Relaxed crystal structures

LiAlO2 (R-3m), relaxed in r2SCANh:
{"group": "R-3m", "cell": {"a": 2.789, "c": 14.117}, "sites": [["Li", "3a", 0, 0, 0], ["Al", "3b", 0, 0, 0.5], ["O", "6c", 0, 0, 0.2384]]}

Li2Al3O4N (R-3m), relaxed in r2SCAN:
{"group": "R-3m", "cell": {"a": 2.813, "c": 35.307}, "sites": [["N", "3a", 0, 0, 0], ["Li", "6c", 0, 0, 0.0999], ["O", "6c", 0, 0, 0.1954], ["Al", "6c", 0, 0, 0.3002], ["O", "6c", 0, 0, 0.3952], ["Al", "3b", 0, 0, 0.5]]}

Li2Al3O4N (Cmc21), relaxed in r2SCAN:
{"group": "Cmc2_1", "cell": {"a": 3.031, "b": 26.995, "c": 4.911}, "sites": [["Al", "4a", 0, 0.0327, 0.0004], ["O", "4a", 0, 0.0277, 0.3598], ["Li", "4a", 0, 0.5664, 0.493], ["O", "4a", 0, 0.5625, 0.902], ["Li", "4a", 0, 0.6331, -0.0062], ["O", "4a", 0, 0.6371, 0.4017], ["Al", "4a", 0, 0.1669, 0.5], ["O", "4a", 0, 0.1715, 0.8616], ["Al", "4a", 0, 0.2332, 0.9868], ["N", "4a", 0, 0.2321, 0.3688]]}

Li2Al3O4N (R-3m), relaxed in r2SCAN:
{"group": "R-3m", "cell": {"a": 2.813, "c": 70.6}, "sites": [["Al", "3a", 0, 0, 0], ["O", "6c", 0, 0, 0.0475], ["Al", "6c", 0, 0, 0.0999], ["O", "6c", 0, 0, 0.1523], ["Li", "6c", 0, 0, 0.2001], ["O", "6c", 0, 0, 0.2478], ["Al", "6c", 0, 0, 0.3002], ["N", "6c", 0, 0, 0.3499], ["Li", "6c", 0, 0, 0.3998], ["O", "6c", 0, 0, 0.4476], ["Al", "3b", 0, 0, 0.5]]}
